Relaxed structures from a DFT study of gaseous Ru(CO)4(NCMe); name: (acetonitrile)tetracarbonylruthenium

They can include metastable forms and fragments. An ion may have rearranged or come apart. Learned potentials proposed many of the starting structures.

The neutral form of Ru(CO)4(NCMe) (6 C, 3 H, 1 N, 4 O and 1 Ru atoms, singlet), relaxed in ωB97X-D3(BJ):
15
pbc="F F F"
Ru 0.099 0.89 1.039
C -0.377 2.329 -0.185
O -0.658 3.183 -0.896
C -1.306 -0.093 1.963
O -2.133 -0.665 2.512
C 0.235 2.105 2.468
O 0.317 2.843 3.337
C 1.964 0.371 1.258
O 3.061 0.07 1.393
C -0.235 -2.159 -2.521
C -0.132 -1.209 -1.416
N -0.051 -0.466 -0.551
H 0.499 -1.904 -3.298
H -1.247 -2.119 -2.95
H -0.037 -3.176 -2.154

The cation of Ru(CO)4(NCMe) (6 C, 3 H, 1 N, 4 O and 1 Ru atoms, charge +1, doublet), relaxed in ωB97X-D3(BJ):
15
pbc="F F F"
Ru -0.083 0.927 0.971
C 0.508 2.32 -0.322
O 0.866 3.093 -1.062
C -1.035 -0.387 2.126
O -1.553 -1.15 2.776
C -0.283 2.274 2.334
O -0.389 3.062 3.139
C 1.746 0.391 1.528
O 2.785 0.113 1.872
C -0.472 -2.09 -2.604
C -0.337 -1.157 -1.492
N -0.233 -0.425 -0.618
H -0.382 -1.542 -3.553
H -1.457 -2.578 -2.553
H 0.319 -2.851 -2.542

The anion of Ru(CO)4(NCMe) (6 C, 3 H, 1 N, 4 O and 1 Ru atoms, charge -1, doublet), relaxed in ωB97X-D3(BJ):
15
pbc="F F F"
Ru 0.772 0.635 1.573
C 1.963 0.788 0.08
O 2.602 0.897 -0.885
C -0.114 -1.043 1.843
O -0.72 -2.03 1.935
C -0.662 1.521 0.796
O -1.56 2.057 0.289
C 1.016 1.81 3.083
O 1.103 2.558 3.965
C -0.6 -0.958 -1.711
C -1.001 -1.682 -2.921
N -1.317 -2.251 -3.871
H 0.234 -1.465 -1.208
H -1.439 -0.897 -1.005
H -0.278 0.061 -1.963
